Relaxed structures from a DFT study of interstitial O in a stack of monoclinic HfO2(010) between TiN(001) electrodes

They can include metastable forms and reference structures, such as a clean host or a free molecule. Learned potentials proposed many of the starting structures, and made any amorphous part.

A periodic cell (Hf56N60O113Ti60), relaxed in r2SCAN:
289
Lattice="10.59 0 0 3.6134 10.0883 0 0.1023 0.1834 29.9502" pbc="T T T"
N 9.422 0.21 0.045
Ti 7.39 0.615 0.024
N 5.319 1.049 0.036
Ti 3.298 1.352 0.002
Ti 9.712 2.324 0.049
Ti 5.712 3.129 0.031
Ti 1.489 4.083 0.044
Ti 8.037 4.868 0.004
N 12.428 6.121 0
N 10.719 8.63 0.045
N 6.585 9.441 -0.002
Ti 4.486 9.803 0.047
Ti 12.704 8.212 0.141
Ti 3.588 3.585 2.035
Ti 9.439 0.233 2.133
N 7.387 0.639 2.111
Ti 5.324 1.038 2.12
N 3.276 1.467 2.065
Ti 1.22 1.882 2.068
N 9.758 2.332 2.093
Ti 7.714 2.752 2.088
N 5.65 3.157 2.053
N 1.532 3.996 2.089
Ti 10.073 4.451 2.082
N 8.018 4.849 2.071
Ti 5.966 5.271 2.079
N 3.902 5.682 2.064
Ti 12.428 6.093 2.118
N 10.381 6.529 2.106
Ti 8.328 6.943 2.081
N 6.278 7.355 2.072
Ti 4.229 7.771 2.063
N 12.746 8.204 2.11
Ti 10.67 8.614 2.147
N 8.632 9.036 2.106
Ti 6.587 9.45 2.104
N 4.521 9.875 2.095
Ti 5.643 3.15 4.086
N 9.446 0.22 4.212
Ti 7.39 0.646 4.241
N 5.334 1.058 4.21
Ti 3.281 1.493 4.195
N 1.225 1.895 4.179
Ti 9.758 2.331 4.191
N 7.698 2.74 4.207
N 3.597 3.572 4.191
Ti 1.54 3.999 4.186
N 10.071 4.423 4.223
Ti 8.022 4.835 4.186
N 5.958 5.249 4.172
Ti 3.898 5.664 4.184
N 12.437 6.096 4.232
N 8.327 6.94 4.225
Ti 6.266 7.349 4.208
N 4.216 7.778 4.191
Ti 12.749 8.195 4.228
N 10.69 8.624 4.246
Ti 8.639 9.033 4.23
N 6.58 9.459 4.214
Ti 4.53 9.879 4.191
Ti 10.373 6.518 4.256
O 5.645 3.13 6.179
Ti 5.958 5.328 6.223
Ti 9.452 0.222 6.301
N 7.396 0.64 6.329
Ti 5.342 0.999 6.297
N 3.286 1.478 6.299
Ti 1.216 1.913 6.27
N 9.754 2.318 6.302
Ti 7.742 2.729 6.319
Ti 3.539 3.586 6.326
N 1.544 3.997 6.319
N 8.012 4.826 6.32
N 3.898 5.662 6.31
N 10.386 6.52 6.346
N 6.268 7.358 6.33
Ti 4.217 7.744 6.316
N 12.753 8.201 6.325
N 8.637 9.039 6.33
Ti 6.58 9.435 6.33
N 4.526 9.877 6.303
Ti 10.09 4.414 6.383
Ti 12.443 6.096 6.352
Ti 8.328 6.942 6.401
Ti 10.684 8.63 6.37
N 5.871 4.693 8.126
Ti 7.424 0.722 8.376
N 5.344 1.065 8.423
Ti 3.249 1.505 8.364
N 1.232 1.902 8.355
Ti 9.811 2.253 8.37
N 7.664 2.712 8.444
Ti 1.537 3.946 8.393
Ti 7.894 4.736 8.412
Ti 3.965 5.598 8.413
Ti 10.417 6.499 8.376
Ti 6.183 7.433 8.417
N 4.204 7.797 8.409
Ti 12.834 8.246 8.368
Ti 8.623 9.115 8.364
Ti 4.516 9.913 8.369
N 9.476 0.215 8.457
N 3.595 3.504 8.475
N 12.473 6.114 8.543
N 8.345 6.941 8.549
N 10.685 8.644 8.544
N 6.578 9.461 8.545
N 10.034 4.405 8.567
Ti 5.617 2.93 9.015
N 5.927 5.565 9.214
O 3.218 1.389 10.432
O 7.727 0.61 10.525
O 9.915 2.22 10.459
O 4.527 9.906 10.465
O 12.041 4.208 10.577
O 8.067 4.898 10.621
O 3.711 5.328 10.583
O 6.411 7.45 10.633
O 12.675 8.317 10.569
O 10.45 6.577 10.676
Hf 8.321 6.886 10.686
Hf 10.659 8.921 10.706
O 8.612 8.995 10.703
O 5.305 3.245 10.828
Hf 9.983 4.116 10.78
Hf 6.447 9.553 10.804
Hf 12.588 6.279 10.868
Hf 9.706 0.323 11.167
Hf 3.159 3.114 11.38
Hf 5.611 5.299 11.368
O 4.947 6.762 12.532
O 1.649 2.674 12.688
O 9.697 4.203 12.82
O 10.991 9.015 12.791
O 9.302 1.421 12.927
O 4.159 1.72 12.919
O 4.098 4.266 12.883
O 6.717 4.394 12.938
O 12.498 6.125 12.863
O 8.517 6.834 12.87
O 3.314 9.166 12.872
O 6.267 9.359 12.86
Hf 4.765 8.135 13.815
Hf 10.725 2.74 13.87
Hf 5.435 3.031 13.876
Hf 9.9 7.842 13.995
Hf 8.254 5.045 14.14
Hf 3.746 0.296 14.28
Hf 2.901 5.227 14.312
Hf 12.67 10.003 14.297
O 5.567 1.205 14.902
O 9.987 6.138 14.939
O 10.752 1.05 14.992
O 4.511 6.299 15.021
O 1.514 3.836 15.225
O 8.591 8.855 15.165
O 4.223 3.747 15.41
O 9.447 3.731 15.39
O 6.842 3.77 15.353
O 11.241 8.767 15.388
O 5.984 8.899 15.38
O 3.314 8.743 15.463
O 7.304 6.27 15.599
O 8.174 1.164 15.729
O 2.817 1.274 15.698
O 12.577 6.234 15.827
Hf 6.46 0.167 16.406
Hf 10.89 5.131 16.444
Hf 5.601 5.212 16.38
Hf 1.114 0.102 16.492
Hf 7.317 7.936 16.817
Hf 2.881 2.946 16.882
Hf 8.17 2.902 16.853
Hf 12.618 7.929 16.926
O 1.149 1.879 17.52
O 6.441 1.852 17.529
O 5.635 6.914 17.522
O 10.867 6.879 17.55
O 8.749 9.316 17.788
O 4.313 4.322 17.892
O 9.598 4.281 17.903
O 3.463 9.342 17.945
O 1.664 4.305 17.963
O 6.952 4.31 17.964
O 6.123 9.349 17.977
O 11.391 9.344 18.003
O 3.799 1.865 18.321
O 8.237 6.887 18.318
O 9.072 1.845 18.357
O 2.957 6.895 18.389
Hf 5.542 2.933 19.012
Hf 10.81 2.906 19.026
Hf 4.697 7.942 19.04
Hf 9.957 7.948 19.005
Hf 3.785 0.126 19.431
Hf 8.236 5.142 19.446
Hf 9.06 0.121 19.465
Hf 2.962 5.155 19.466
O 5.531 1.178 20.104
O 10.808 1.172 20.095
O 4.697 6.201 20.108
O 9.966 6.218 20.118
O 1.532 3.773 20.46
O 6.831 3.757 20.477
O 5.96 8.83 20.469
O 8.605 8.831 20.534
O 11.247 8.809 20.504
O 4.188 3.769 20.576
O 9.463 3.755 20.561
O 3.318 8.818 20.568
O 2.883 1.168 20.905
O 7.305 6.218 20.892
O 8.166 1.163 20.974
O 12.648 6.216 20.95
Hf 6.426 0.139 21.614
Hf 1.123 0.164 21.593
Hf 5.621 5.153 21.611
Hf 10.899 5.158 21.578
Hf 2.905 2.864 22.049
Hf 7.315 7.932 21.997
Hf 12.63 7.955 22.032
Hf 8.231 2.869 22.113
O 1.162 1.884 22.678
O 10.934 6.847 22.745
O 5.583 6.899 22.704
O 6.465 1.812 22.82
O 9.614 4.359 23.03
O 1.754 4.276 23.093
O 4.324 4.296 23.108
O 6.948 4.262 23.101
O 11.409 9.322 23.121
O 3.451 9.414 23.056
O 6.126 9.356 23.072
O 8.732 9.354 23.083
O 8.253 6.871 23.429
O 9.277 1.842 23.539
O 3.741 1.841 23.6
O 2.954 6.976 23.587
Hf 10.888 3.059 24.208
Hf 9.943 7.913 24.166
Hf 4.711 8.118 24.167
Hf 5.469 2.91 24.271
Hf 3.006 5.224 24.547
Hf 8.176 5.161 24.597
Hf 7.342 10.083 24.633
Hf 12.625 10.115 24.652
O 5.201 1.255 25.522
O 11.864 4.795 25.458
O 4.735 6.556 25.523
O 0.905 1.824 25.617
O 9.376 3.779 25.622
O 6.801 3.922 25.598
O 9.627 6.353 25.572
O 8.559 8.722 25.587
O 11.156 8.883 25.566
O 5.869 9.067 25.612
O 7.966 1.358 25.746
O 4.136 3.954 25.706
O 3.3 8.865 25.689
Hf 10.003 10.149 26.614
Hf 6.041 5.424 26.923
Hf 10.529 4.85 27.048
Hf 7.918 2.853 27.21
Hf 8.501 7.263 27.229
Hf 4.555 8.105 27.226
Hf 1.168 1.805 27.605
O 8.141 5.052 27.72
O 6.438 7.356 27.741
O 3.193 1.789 27.77
Hf 3.723 3.717 27.754
O 4.119 5.9 27.831
O 9.885 2.777 27.866
O 5.842 3.486 27.865
O 1.649 4.011 27.864
O 10.396 6.644 27.913
O 4.504 9.972 27.922
O 7.357 1.055 28.041
O 8.913 9.148 27.971
N 4.287 7.967 29.724
N 8.426 7.132 29.845
N 1.297 2.038 29.868
N 7.819 2.947 29.867
N 3.697 3.759 29.865
N 10.176 4.626 29.912
N 6.069 5.456 29.927
Ti 4.002 5.952 29.928
Ti 10.509 6.73 29.924
Ti 6.391 7.559 29.945
Ti 8.759 9.249 29.943

A periodic cell (Hf56N60O113Ti60), relaxed in r2SCAN:
289
Lattice="10.59 0 0 3.6134 10.0883 0 0.1023 0.1834 29.9502" pbc="T T T"
Ti 7.386 0.653 0.041
Ti 3.308 1.379 0.009
Ti 5.714 3.175 0.048
Ti 8.04 4.9 0.009
N 5.967 5.304 -0.002
N 12.43 6.158 0.006
Ti 6.292 7.406 0.007
Ti 8.659 9.1 0.001
N 6.588 9.479 0
N 9.425 0.246 0.054
N 5.319 1.087 0.052
Ti 9.709 2.364 0.057
Ti 1.488 4.115 0.05
Ti 12.705 8.25 0.147
N 10.722 8.667 0.05
Ti 4.488 9.838 0.055
Ti 9.444 0.277 2.143
N 7.392 0.681 2.12
Ti 5.327 1.083 2.139
N 3.28 1.511 2.073
Ti 1.226 1.925 2.078
N 9.762 2.371 2.098
Ti 7.716 2.796 2.121
N 5.653 3.201 2.081
Ti 3.589 3.633 2.053
N 1.533 4.037 2.094
Ti 10.076 4.487 2.091
N 8.02 4.891 2.083
Ti 5.968 5.317 2.091
N 3.906 5.72 2.077
Ti 12.429 6.129 2.122
N 10.385 6.569 2.11
Ti 8.334 6.983 2.089
N 6.282 7.396 2.078
Ti 4.23 7.805 2.071
N 12.748 8.244 2.116
N 8.637 9.08 2.117
Ti 6.595 9.489 2.11
N 4.524 9.915 2.099
Ti 10.673 8.66 2.155
Ti 5.649 3.211 4.115
N 9.451 0.261 4.224
Ti 7.393 0.69 4.229
N 5.345 1.113 4.242
Ti 3.297 1.532 4.212
N 1.233 1.936 4.176
Ti 9.763 2.367 4.201
N 7.701 2.791 4.229
N 3.604 3.62 4.201
Ti 1.538 4.044 4.189
N 10.075 4.469 4.229
Ti 8.015 4.892 4.221
N 5.959 5.299 4.205
Ti 3.91 5.708 4.223
N 12.44 6.142 4.23
N 8.333 6.995 4.225
Ti 6.279 7.396 4.201
N 4.22 7.818 4.187
Ti 12.744 8.246 4.231
Ti 8.65 9.095 4.236
N 6.589 9.505 4.22
Ti 4.537 9.918 4.187
Ti 10.377 6.566 4.261
N 10.694 8.677 4.262
Ti 9.45 0.255 6.313
Ti 5.37 1.06 6.343
N 3.307 1.524 6.317
Ti 1.243 1.946 6.257
N 9.781 2.357 6.318
Ti 7.79 2.758 6.294
O 5.647 3.221 6.318
Ti 3.527 3.634 6.315
N 1.535 4.041 6.323
N 8.001 4.901 6.305
Ti 5.945 5.379 6.313
N 3.897 5.713 6.319
Ti 12.437 6.133 6.348
N 10.387 6.577 6.349
N 6.269 7.414 6.302
Ti 4.218 7.802 6.29
N 12.756 8.24 6.326
N 8.653 9.113 6.343
Ti 6.593 9.49 6.335
N 4.536 9.912 6.294
N 7.409 0.704 6.4
Ti 10.09 4.466 6.387
Ti 8.337 7.028 6.375
Ti 10.698 8.7 6.394
N 1.271 1.902 8.33
N 7.528 2.992 8.34
Ti 7.878 5.005 8.319
Ti 3.257 1.535 8.38
Ti 9.916 2.181 8.373
N 3.563 3.6 8.45
Ti 1.546 4.009 8.41
Ti 3.9 5.713 8.386
Ti 10.416 6.537 8.378
Ti 6.204 7.402 8.372
N 4.213 7.8 8.367
Ti 12.818 8.272 8.378
Ti 8.641 9.166 8.392
Ti 4.558 9.882 8.358
N 9.517 0.2 8.473
N 5.369 1.163 8.468
N 5.894 5.295 8.505
N 12.428 6.152 8.538
N 8.352 7.023 8.544
N 6.604 9.493 8.531
Ti 7.487 0.892 8.58
N 10.015 4.444 8.56
N 10.694 8.736 8.555
Ti 5.481 3.189 8.827
N 8.244 2.589 9.466
O 4.547 9.711 10.425
O 3.102 1.404 10.474
O 3.82 5.616 10.534
O 6.365 7.363 10.475
O 12.67 8.256 10.547
O 10.349 2.053 10.64
Hf 9.679 3.875 10.642
O 12.033 4.186 10.559
O 7.806 4.998 10.58
O 10.403 6.619 10.641
O 7.813 0.527 10.662
O 5.203 3.327 10.665
Hf 8.323 6.918 10.741
Hf 10.671 8.876 10.724
O 8.594 9.008 10.729
Hf 6.458 9.528 10.784
Hf 12.533 6.211 10.854
Hf 9.783 0.21 11.204
Hf 5.694 5.286 11.332
Hf 3.15 3.134 11.402
O 9.612 4.134 12.733
O 5.563 6.663 12.716
O 4.204 4.339 12.809
O 12.555 6.16 12.849
O 11.006 8.935 12.81
O 6.271 9.369 12.832
O 9.348 1.343 12.944
O 4.085 1.744 12.916
O 6.775 4.175 12.864
O 8.537 6.805 12.852
O 3.364 9.042 12.886
O 1.819 3.192 12.992
Hf 4.812 7.99 13.848
Hf 10.671 2.757 13.858
Hf 5.427 2.994 13.865
Hf 9.909 7.79 14.014
Hf 8.197 4.994 14.09
Hf 2.752 5 14.232
Hf 3.738 0.26 14.266
Hf 12.705 9.936 14.302
O 5.589 1.133 14.826
O 9.962 6.056 14.913
O 10.783 1.028 14.963
O 4.406 6.192 14.959
O 8.583 8.807 15.168
O 9.38 3.662 15.319
O 6.78 3.751 15.347
O 5.969 8.845 15.348
O 1.406 3.732 15.38
O 4.149 3.662 15.371
O 11.244 8.708 15.391
O 3.322 8.701 15.488
O 7.251 6.232 15.563
O 8.174 1.105 15.722
O 2.827 1.205 15.72
O 12.545 6.143 15.786
Hf 5.518 5.187 16.335
Hf 6.452 0.113 16.385
Hf 10.844 5.098 16.459
Hf 4.713 10.149 16.483
Hf 8.128 2.854 16.836
Hf 7.301 7.881 16.803
Hf 2.834 2.902 16.888
Hf 12.611 7.846 16.902
O 1.129 1.813 17.546
O 6.405 1.81 17.492
O 10.851 6.84 17.546
O 5.591 6.879 17.484
O 8.738 9.275 17.78
O 9.552 4.226 17.877
O 4.273 4.28 17.866
O 3.45 9.299 17.95
O 1.62 4.263 18.005
O 6.916 4.263 17.958
O 6.115 9.296 17.96
O 11.381 9.293 17.987
O 3.777 1.83 18.331
O 9.037 1.807 18.349
O 8.217 6.841 18.299
O 2.941 6.844 18.382
Hf 5.518 2.9 18.994
Hf 10.781 2.868 19.027
Hf 4.679 7.905 19.029
Hf 9.941 7.919 18.997
Hf 8.205 5.1 19.433
Hf 7.383 10.178 19.419
Hf 12.656 10.165 19.448
Hf 2.937 5.112 19.468
O 5.525 1.142 20.086
O 10.782 1.139 20.098
O 4.685 6.162 20.095
O 9.947 6.18 20.101
O 1.507 3.732 20.48
O 6.808 3.723 20.474
O 5.943 8.799 20.458
O 8.592 8.796 20.526
O 11.231 8.778 20.495
O 4.17 3.733 20.565
O 9.438 3.724 20.551
O 3.304 8.778 20.563
O 2.874 1.132 20.906
O 7.291 6.186 20.884
O 12.633 6.184 20.95
O 8.155 1.13 20.971
Hf 1.109 0.136 21.585
Hf 5.605 5.124 21.601
Hf 10.878 5.135 21.57
Hf 10.027 10.206 21.604
Hf 2.886 2.833 22.044
Hf 7.301 7.905 21.988
Hf 12.616 7.929 22.027
Hf 8.214 2.84 22.106
O 1.152 1.85 22.684
O 10.919 6.824 22.741
O 5.568 6.874 22.695
O 6.45 1.789 22.816
O 9.598 4.336 23.022
O 1.74 4.248 23.097
O 6.936 4.24 23.1
O 4.309 4.274 23.099
O 6.118 9.329 23.067
O 8.72 9.336 23.076
O 11.397 9.299 23.116
O 3.437 9.391 23.051
O 8.244 6.856 23.424
O 9.267 1.823 23.538
O 3.733 1.824 23.602
O 2.943 6.959 23.588
Hf 10.876 3.042 24.205
Hf 9.935 7.903 24.16
Hf 4.703 8.099 24.159
Hf 5.459 2.9 24.269
Hf 2.993 5.205 24.539
Hf 8.17 5.149 24.589
Hf 7.339 10.069 24.623
Hf 12.613 10.098 24.647
O 5.198 1.247 25.521
O 11.854 4.801 25.456
O 4.738 6.551 25.519
O 0.918 1.84 25.628
O 9.37 3.776 25.621
O 6.794 3.918 25.6
O 9.616 6.348 25.57
O 8.556 8.717 25.587
O 11.146 8.878 25.565
O 5.86 9.063 25.608
O 4.13 3.952 25.708
O 3.296 8.862 25.687
O 7.975 1.348 25.757
Hf 10.005 10.154 26.619
Hf 6.039 5.438 26.914
Hf 10.524 4.866 27.042
Hf 7.916 2.864 27.209
Hf 8.499 7.275 27.229
Hf 4.564 8.131 27.219
Hf 1.17 1.831 27.615
O 8.139 5.067 27.722
O 6.44 7.369 27.742
O 3.195 1.819 27.793
Hf 3.723 3.747 27.764
O 4.123 5.927 27.837
O 9.883 2.8 27.874
O 5.841 3.515 27.88
O 1.649 4.04 27.869
O 10.395 6.662 27.912
O 4.506 9.995 27.923
O 8.909 9.163 27.975
O 7.341 1.082 28.05
N 4.29 8.001 29.735
N 1.296 2.074 29.879
N 7.818 2.983 29.887
N 3.699 3.796 29.877
N 10.174 4.661 29.921
Ti 4.002 5.992 29.93
Ti 10.509 6.761 29.927
N 8.429 7.163 29.853

A periodic cell (Hf56N60O113Ti60), relaxed in r2SCAN:
289
Lattice="10.59 0 0 3.6134 10.0883 0 0.1023 0.1834 29.9502" pbc="T T T"
Ti 7.39 0.632 0.022
N 5.315 1.055 0.04
Ti 3.292 1.359 0.01
Ti 5.711 3.163 0.026
Ti 12.057 4.105 0.031
Ti 8.029 4.876 0.01
Ti 6.277 7.391 0.004
N 10.713 8.646 0.043
N 6.581 9.46 -0.003
N 9.418 0.229 0.053
Ti 9.701 2.343 0.059
Ti 12.701 8.238 0.145
Ti 4.486 9.82 0.057
Ti 3.555 3.637 2.028
Ti 9.447 0.261 2.14
N 7.398 0.649 2.106
Ti 5.326 1.033 2.112
N 3.273 1.487 2.077
Ti 1.22 1.915 2.079
N 9.751 2.352 2.107
Ti 7.701 2.761 2.088
N 5.64 3.185 2.062
N 1.503 4.027 2.074
Ti 10.055 4.463 2.085
N 7.999 4.863 2.087
Ti 5.942 5.315 2.055
N 3.892 5.729 2.05
Ti 12.422 6.11 2.11
N 10.37 6.542 2.108
Ti 8.314 6.942 2.087
N 6.272 7.375 2.089
Ti 4.227 7.805 2.063
N 12.745 8.229 2.116
Ti 10.665 8.631 2.145
N 8.628 9.025 2.096
Ti 6.594 9.457 2.105
N 4.52 9.904 2.109
Ti 5.687 3.279 4.047
N 3.444 3.835 4.022
N 5.454 0.811 4.086
N 9.44 0.238 4.231
Ti 3.262 1.462 4.161
N 1.234 1.916 4.199
Ti 9.736 2.345 4.213
N 7.668 2.765 4.231
Ti 1.497 4.042 4.2
N 10.056 4.444 4.242
Ti 8.025 4.872 4.238
N 5.948 5.27 4.223
Ti 3.889 5.743 4.233
N 12.418 6.141 4.237
N 8.32 6.941 4.244
Ti 6.262 7.356 4.239
N 4.213 7.806 4.207
Ti 12.753 8.231 4.24
N 6.578 9.489 4.235
Ti 4.503 9.882 4.219
Ti 7.409 0.64 4.255
Ti 10.36 6.529 4.267
N 10.697 8.62 4.258
Ti 8.639 8.988 4.252
O 4.529 2.398 5.21
Ti 9.448 0.251 6.336
Ti 1.231 1.94 6.31
N 9.751 2.339 6.34
N 1.555 4.014 6.346
Ti 4.217 7.776 6.338
N 12.749 8.227 6.341
N 4.512 9.89 6.33
N 7.374 0.675 6.369
Ti 5.336 1.107 6.359
Ti 7.673 2.785 6.391
Ti 3.606 3.591 6.376
Ti 10.062 4.438 6.418
N 8.008 4.856 6.375
Ti 5.956 5.28 6.415
N 3.902 5.672 6.351
Ti 12.441 6.102 6.374
N 10.383 6.536 6.363
Ti 8.327 6.934 6.418
N 6.266 7.364 6.352
Ti 10.669 8.648 6.398
N 8.636 9.082 6.365
Ti 6.578 9.437 6.385
N 3.139 1.365 6.52
N 5.764 3.294 6.737
Ti 7.42 0.765 8.436
N 1.215 1.92 8.394
Ti 9.795 2.279 8.401
Ti 1.537 3.973 8.416
Ti 7.974 4.782 8.448
Ti 3.907 5.696 8.432
Ti 10.433 6.532 8.393
Ti 6.196 7.339 8.41
N 4.206 7.794 8.425
Ti 12.826 8.27 8.383
Ti 8.61 9.144 8.397
Ti 4.505 9.9 8.386
N 9.467 0.234 8.487
N 5.347 1.06 8.457
Ti 3.239 1.518 8.457
N 7.721 2.758 8.513
N 3.547 3.581 8.477
N 10.07 4.436 8.601
N 5.952 5.278 8.648
N 12.44 6.157 8.571
N 8.361 6.958 8.566
N 10.68 8.669 8.565
N 6.57 9.443 8.568
Ti 5.639 3.127 8.69
O 3.195 1.322 10.484
O 9.94 2.245 10.5
O 3.841 5.627 10.52
O 6.393 7.323 10.527
O 4.51 9.875 10.476
O 7.722 0.634 10.561
O 12.105 4.239 10.624
O 7.996 4.919 10.624
O 12.656 8.344 10.578
O 5.226 3.34 10.697
O 10.449 6.575 10.703
Hf 8.348 6.899 10.72
Hf 10.654 8.945 10.72
O 8.589 8.984 10.731
Hf 10.01 4.146 10.788
Hf 6.416 9.479 10.784
Hf 12.624 6.304 10.886
Hf 9.705 0.33 11.178
Hf 5.716 5.244 11.26
Hf 3.212 3.056 11.403
O 5.247 6.67 12.61
O 1.67 2.67 12.726
O 9.706 4.203 12.819
O 10.996 9.007 12.802
O 6.291 9.333 12.845
O 9.319 1.392 12.937
O 4.182 1.718 12.902
O 4.104 4.276 12.861
O 6.749 4.304 12.906
O 12.56 6.171 12.881
O 8.523 6.824 12.87
O 3.341 9.113 12.873
Hf 4.808 8.062 13.801
Hf 10.722 2.722 13.871
Hf 5.438 3.031 13.875
Hf 9.906 7.828 14.002
Hf 8.236 5.027 14.134
Hf 3.748 0.282 14.267
Hf 2.888 5.184 14.32
Hf 12.695 9.962 14.3
O 5.566 1.192 14.89
O 9.978 6.121 14.939
O 10.75 1.035 15
O 4.482 6.27 15.028
O 1.496 3.811 15.242
O 8.592 8.844 15.161
O 4.209 3.726 15.408
O 9.43 3.716 15.382
O 6.828 3.765 15.355
O 11.246 8.743 15.391
O 5.985 8.873 15.364
O 3.321 8.72 15.478
O 7.29 6.257 15.589
O 8.172 1.142 15.72
O 2.816 1.25 15.69
O 12.566 6.209 15.829
Hf 6.46 0.153 16.395
Hf 10.879 5.116 16.445
Hf 5.589 5.197 16.384
Hf 4.726 10.162 16.484
Hf 8.165 2.88 16.848
Hf 7.316 7.919 16.812
Hf 2.87 2.921 16.881
Hf 12.617 7.907 16.927
O 6.436 1.836 17.522
O 1.147 1.852 17.523
O 5.631 6.9 17.52
O 10.863 6.86 17.554
O 8.749 9.3 17.784
O 4.306 4.304 17.891
O 9.591 4.262 17.9
O 1.657 4.283 17.967
O 6.946 4.293 17.962
O 3.463 9.325 17.952
O 6.124 9.329 17.97
O 11.39 9.327 18.001
O 3.798 1.848 18.319
O 8.235 6.869 18.311
O 9.068 1.828 18.353
O 2.956 6.876 18.389
Hf 5.539 2.918 19.008
Hf 10.807 2.889 19.022
Hf 4.694 7.927 19.038
Hf 9.953 7.936 19
Hf 8.232 5.127 19.442
Hf 7.396 10.199 19.426
Hf 2.957 5.137 19.464
Hf 12.671 10.193 19.461
O 5.529 1.164 20.1
O 10.802 1.16 20.097
O 4.692 6.186 20.106
O 9.96 6.206 20.116
O 6.828 3.743 20.476
O 1.527 3.758 20.462
O 5.956 8.818 20.465
O 8.602 8.817 20.531
O 11.243 8.797 20.502
O 9.46 3.741 20.559
O 4.185 3.753 20.572
O 3.316 8.803 20.568
O 2.88 1.155 20.902
O 7.3 6.206 20.888
O 12.644 6.203 20.949
O 8.164 1.151 20.972
Hf 1.119 0.154 21.59
Hf 5.617 5.141 21.606
Hf 10.894 5.148 21.574
Hf 10.036 10.219 21.61
Hf 2.9 2.852 22.045
Hf 7.311 7.921 21.991
Hf 12.625 7.944 22.027
Hf 8.227 2.858 22.109
O 1.16 1.871 22.681
O 10.931 6.836 22.744
O 5.58 6.889 22.7
O 6.462 1.802 22.819
O 9.609 4.351 23.028
O 1.75 4.265 23.092
O 4.319 4.287 23.102
O 6.945 4.253 23.099
O 6.124 9.345 23.07
O 8.729 9.347 23.079
O 11.405 9.312 23.119
O 3.446 9.406 23.053
O 8.251 6.864 23.424
O 9.276 1.834 23.537
O 3.74 1.833 23.596
O 2.952 6.969 23.584
Hf 10.885 3.053 24.206
Hf 9.941 7.909 24.16
Hf 4.709 8.11 24.16
Hf 5.465 2.905 24.268
Hf 3 5.217 24.541
Hf 8.172 5.156 24.589
Hf 7.34 10.078 24.627
Hf 12.619 10.11 24.647
O 5.196 1.251 25.521
O 11.857 4.8 25.453
O 4.738 6.554 25.516
O 0.91 1.836 25.625
O 9.37 3.777 25.62
O 6.795 3.925 25.596
O 9.621 6.35 25.568
O 8.556 8.719 25.582
O 11.151 8.881 25.564
O 5.862 9.067 25.61
O 7.964 1.356 25.743
O 4.129 3.95 25.7
O 3.296 8.863 25.685
Hf 10.003 10.15 26.612
Hf 6.037 5.432 26.918
Hf 10.521 4.859 27.04
Hf 7.914 2.859 27.205
Hf 8.494 7.265 27.22
Hf 4.559 8.122 27.216
Hf 1.16 1.816 27.614
O 8.133 5.059 27.719
O 6.435 7.364 27.74
O 3.187 1.801 27.784
Hf 3.717 3.727 27.751
O 4.114 5.915 27.823
O 9.879 2.788 27.869
O 5.836 3.495 27.864
O 1.642 4.025 27.86
O 10.384 6.651 27.912
O 4.494 9.983 27.924
O 7.351 1.064 28.037
O 8.904 9.152 27.966
N 4.281 7.989 29.73
N 1.292 2.059 29.876
N 7.81 2.962 29.87
N 3.688 3.788 29.857
N 10.166 4.645 29.914
N 6.058 5.471 29.927
Ti 3.985 5.992 29.905
N 12.52 6.327 29.943
Ti 10.498 6.744 29.929
N 8.42 7.148 29.857
Ti 8.755 9.254 29.931
